Relaxed structures: Cmc21 MoP2(010) on I41/amd TiO2(101)

5 cells of MoP2(010) on 4 of TiO2(101), with [201] along [13-1]; the film is strained by +3.6% and −5.0% in the plane and +0.6% along its normal. The learned potential PET-MAD placed the film on the substrate, for up to three pairs of terminations. DFT then relaxed up to 6 Å on each side of the interface, with the rest of the substrate held and the rest of the film rigid, and the same atoms of each slab alone.

The interface (30 Mo, 96 O, 60 P and 48 Ti atoms), relaxed in r2SCAN+rVV10:
234
Lattice="-5.678 5.1208 0 -9.4633 -5.1208 0 0 0 50.4" pbc="T T F"
O -9.468 -4.171 6.577
O -11.36 0.949 6.577
O -7.575 0.949 6.577
O -3.79 0.949 6.577
O -11.358 -2.058 7.209
O -7.573 -2.058 7.209
O -9.466 3.062 7.209
O -5.68 3.062 7.209
Ti -9.467 -2.56 7.431
Ti -5.682 -2.56 7.431
Ti -7.574 2.561 7.431
Ti -3.789 2.561 7.431
O -13.252 -0.605 7.981
O -9.466 -0.605 7.981
O -5.681 -0.605 7.981
O -1.896 -0.605 7.981
Ti -11.365 -0.228 7.999
Ti -7.579 -0.228 7.999
Ti -3.794 -0.228 7.999
Ti -5.687 4.893 7.999
O -9.465 -3.495 8.94
O -11.358 1.625 8.94
O -7.572 1.625 8.94
O -3.787 1.625 8.94
O -11.357 -0.619 10.038
O -7.572 -0.619 10.038
O -3.787 -0.619 10.038
O -5.679 4.502 10.038
Ti -9.459 -3.983 10.835
Ti -11.352 1.137 10.835
Ti -7.566 1.138 10.835
Ti -3.781 1.138 10.835
O -7.571 -3.581 10.961
O -9.463 1.54 10.961
O -5.678 1.54 10.961
O -1.893 1.54 10.961
O -9.463 -2.102 11.516
O -5.678 -2.102 11.516
O -7.571 3.019 11.516
O -3.785 3.019 11.516
Ti -11.356 -1.735 11.662
Ti -7.571 -1.735 11.662
Ti -3.785 -1.735 11.662
Ti -5.678 3.386 11.662
O -9.463 -5.012 12.396
O -11.356 0.108 12.396
O -7.571 0.108 12.396
O -3.785 0.108 12.396
O -11.356 -2.068 13.567
O -7.571 -2.068 13.567
O -9.463 3.053 13.567
O -5.678 3.053 13.567
Ti -11.356 -0.224 14.3
Ti -7.571 -0.224 14.3
Ti -3.785 -0.224 14.3
Ti -5.678 4.897 14.3
O -13.249 0.143 14.446
O -9.463 0.143 14.446
O -5.678 0.143 14.446
O -1.893 0.143 14.446
O -9.463 -3.501 15.034
O -11.356 1.62 15.034
O -7.571 1.62 15.034
O -3.785 1.62 15.034
Ti -11.356 -3.134 15.18
Ti -7.571 -3.134 15.18
Ti -9.463 1.987 15.18
Ti -5.678 1.987 15.18
O -11.356 -1.291 15.913
O -7.571 -1.291 15.913
O -3.785 -1.291 15.913
O -5.678 3.83 15.913
O -7.571 -3.467 17.084
O -9.463 1.654 17.084
O -5.678 1.654 17.084
O -1.893 1.654 17.084
Ti -11.356 -1.623 17.818
Ti -7.571 -1.623 17.818
Ti -3.785 -1.623 17.818
Ti -5.678 3.498 17.818
O -13.249 -1.256 17.964
O -9.463 -1.256 17.964
O -5.678 -1.256 17.964
O -7.571 3.865 17.964
O -9.463 -4.9 18.551
O -11.356 0.221 18.551
O -7.571 0.22 18.551
O -3.785 0.22 18.551
Ti -13.249 0.588 18.697
Ti -9.463 0.588 18.697
Ti -5.678 0.588 18.697
Ti -1.893 0.588 18.697
O -11.356 -2.69 19.43
O -7.571 -2.69 19.43
O -9.463 2.431 19.43
O -5.678 2.431 19.43
O -13.249 0.255 20.601
O -9.463 0.255 20.601
O -5.678 0.255 20.601
O -1.893 0.255 20.601
Ti -11.356 -3.022 21.335
Ti -7.571 -3.022 21.335
Ti -9.463 2.099 21.335
Ti -5.678 2.099 21.335
O -9.46 -2.669 21.499
O -5.67 -2.677 21.504
O -7.574 2.461 21.479
O -3.786 2.454 21.491
O -11.344 -1.183 22.069
O -7.567 -1.191 22.073
O -3.793 -1.187 22.061
O -5.679 3.938 22.079
Ti -13.254 -0.793 22.18
Ti -9.464 -0.834 22.169
Ti -5.674 -0.827 22.179
Ti -1.888 -0.79 22.153
O -13.207 1.004 22.948
O -5.725 1.006 22.943
O -9.394 0.998 22.996
O -1.913 1.004 22.962
O -13.219 -1.201 24.102
O -9.443 -1.215 24.149
O -7.629 3.927 24.066
O -5.669 -1.166 24.159
Ti -9.386 0.619 24.814
Ti -5.684 0.703 24.788
O -9.457 -4.156 24.928
Ti -13.189 0.613 24.899
Ti -2.008 0.652 24.904
O -11.294 1.039 25.009
O -3.808 1.047 24.986
O -7.558 0.88 25.188
O -5.715 2.542 25.368
Ti -9.445 -2.421 25.594
O -9.395 2.458 25.555
Ti -7.576 2.992 25.59
O -11.391 -2.697 25.718
O -7.537 -2.653 25.725
Ti -5.613 -2.292 25.665
Ti -3.836 3.011 25.717
O -13.097 -0.425 26.423
O -2 -0.543 26.48
O -5.364 -0.345 26.545
O -9.645 -0.686 26.634
P -9.694 -3.76 27.982
P -5.437 3.079 28.043
P -10.216 -0.778 28.134
P -5.392 0.025 28.111
P -10.719 2.253 28.108
Mo -1.449 -0.504 29.113
Mo -11.37 -2.539 29.321
Mo -6.848 1.488 29.306
Mo -6.52 -1.554 29.446
Mo -11.809 0.489 29.353
P -3.597 0.61 29.351
P -8.944 2.658 29.388
P -8.226 -3.445 29.527
P -13.478 -1.426 29.523
P -8.575 -0.367 29.478
P -1.214 1.088 31.039
P -6.487 3.199 31.028
P -5.725 -2.989 31.148
P -11.043 -0.933 31.111
P -6.084 0.134 31.137
Mo -8.955 -2.058 31.347
Mo -3.981 -1.052 31.273
Mo -14.263 -0.032 31.325
Mo -9.311 1.008 31.31
Mo -4.381 2.002 31.293
P -2.716 0.714 32.527
P -7.997 2.789 32.516
P -7.282 -3.37 32.571
P -12.578 -1.327 32.563
P -7.641 -0.285 32.561
P -9.898 -2.348 33.635
P -4.977 -1.324 33.635
P -10.277 0.724 33.635
P -5.356 1.749 33.635
P -5.734 4.821 33.635
Mo -6.284 -3.092 34.842
Mo -11.583 -1.044 34.842
Mo -6.662 -0.019 34.842
Mo -1.741 1.005 34.842
Mo -7.041 3.053 34.842
P -8.368 -1.925 35.099
P -3.447 -0.901 35.099
P -13.667 0.123 35.099
P -8.746 1.147 35.099
P -3.825 2.171 35.099
P -10.828 -2.435 36.687
P -5.907 -1.411 36.687
P -0.986 -0.387 36.687
P -11.206 0.638 36.687
P -6.285 1.662 36.687
Mo -8.746 -3.609 36.943
Mo -9.125 -0.536 36.943
Mo -4.204 0.488 36.943
Mo -9.503 2.536 36.943
Mo -4.582 3.561 36.943
P -7.438 -1.834 38.15
P -2.517 -0.81 38.15
P -12.737 0.214 38.15
P -7.817 1.238 38.15
P -2.896 2.262 38.15
P -9.739 -3.882 39.236
P -10.117 -0.809 39.236
P -5.197 0.215 39.236
P -10.496 2.263 39.236
P -5.575 3.287 39.236
Mo -11.395 -2.579 40.456
Mo -6.474 -1.555 40.456
Mo -1.553 -0.531 40.456
Mo -11.773 0.493 40.456
Mo -6.852 1.517 40.456
P -8.196 -3.476 40.682
P -13.495 -1.428 40.682
P -8.574 -0.403 40.682
P -3.653 0.621 40.682
P -8.953 2.669 40.682
P -10.658 -3.962 42.387
P -5.738 -2.938 42.387
Mo -8.924 -2.062 42.439
Mo -4.003 -1.038 42.439
P -11.037 -0.89 42.387
Mo -14.223 -0.014 42.439
P -6.116 0.134 42.387
Mo -9.303 1.011 42.439
Mo -4.382 2.035 42.439
P -6.495 3.207 42.387
P -7.347 -3.39 43.81
P -12.647 -1.342 43.81
P -7.726 -0.317 43.81
P -2.805 0.707 43.81
P -8.104 2.755 43.81

The strained slab of Cmc21 MoP2(010) alone (30 Mo and 60 P atoms), relaxed in r2SCAN+rVV10:
90
Lattice="-5.678 5.1208 0 -9.4633 -5.1208 0 0 0 30.24" pbc="T T F"
P -9.753 -3.947 7.235
P -10.131 -0.874 7.235
P -5.211 0.15 7.235
P -10.51 2.198 7.235
P -5.589 3.222 7.235
Mo -11.336 -2.604 8.523
Mo -6.415 -1.58 8.523
Mo -1.495 -0.556 8.523
Mo -11.715 0.468 8.523
Mo -6.794 1.492 8.523
P -8.16 -3.508 8.689
P -13.459 -1.459 8.689
P -8.538 -0.435 8.689
P -3.617 0.589 8.689
P -8.917 2.638 8.689
P -10.634 -4.034 10.321
P -5.713 -3.009 10.321
P -11.013 -0.961 10.321
P -6.092 0.063 10.321
P -6.471 3.135 10.321
Mo -8.912 -2.107 10.541
Mo -3.992 -1.083 10.541
Mo -14.212 -0.059 10.541
Mo -9.291 0.966 10.541
Mo -4.37 1.99 10.541
P -7.243 -3.402 11.777
P -12.543 -1.354 11.777
P -7.622 -0.33 11.777
P -2.701 0.694 11.777
P -8 2.743 11.777
P -9.875 -2.381 12.861
P -4.954 -1.357 12.861
P -10.253 0.691 12.861
P -5.332 1.715 12.861
P -5.711 4.788 12.861
Mo -6.26 -3.125 14.069
Mo -11.56 -1.077 14.069
Mo -6.639 -0.053 14.069
Mo -1.718 0.971 14.069
Mo -7.018 3.02 14.069
P -8.345 -1.959 14.326
P -3.424 -0.934 14.326
P -13.644 0.09 14.326
P -8.723 1.114 14.326
P -3.802 2.138 14.326
P -10.805 -2.468 15.913
P -5.884 -1.444 15.913
P -0.963 -0.42 15.913
P -11.183 0.604 15.913
P -6.262 1.628 15.913
Mo -8.723 -3.642 16.169
Mo -9.102 -0.569 16.169
Mo -4.181 0.455 16.169
Mo -9.48 2.503 16.169
Mo -4.559 3.527 16.169
P -7.415 -1.868 17.376
P -2.494 -0.844 17.376
P -12.714 0.181 17.376
P -7.793 1.205 17.376
P -2.872 2.229 17.376
P -9.716 -3.915 18.463
P -10.094 -0.843 18.463
P -5.173 0.182 18.463
P -10.473 2.23 18.463
P -5.552 3.254 18.463
Mo -11.371 -2.613 19.682
Mo -6.45 -1.589 19.682
Mo -1.53 -0.564 19.682
Mo -11.75 0.46 19.682
Mo -6.829 1.484 19.682
P -8.172 -3.509 19.909
P -13.472 -1.461 19.909
P -8.551 -0.437 19.909
P -3.63 0.587 19.909
P -8.93 2.636 19.909
P -10.635 -3.996 21.614
P -5.714 -2.971 21.614
P -11.014 -0.923 21.614
P -6.093 0.101 21.614
P -6.471 3.174 21.614
Mo -8.901 -2.095 21.666
Mo -3.98 -1.071 21.666
Mo -14.2 -0.047 21.666
Mo -9.279 0.977 21.666
Mo -4.358 2.001 21.666
P -7.324 -3.423 23.037
P -12.624 -1.375 23.037
P -7.703 -0.351 23.037
P -2.782 0.673 23.037
P -8.081 2.722 23.037
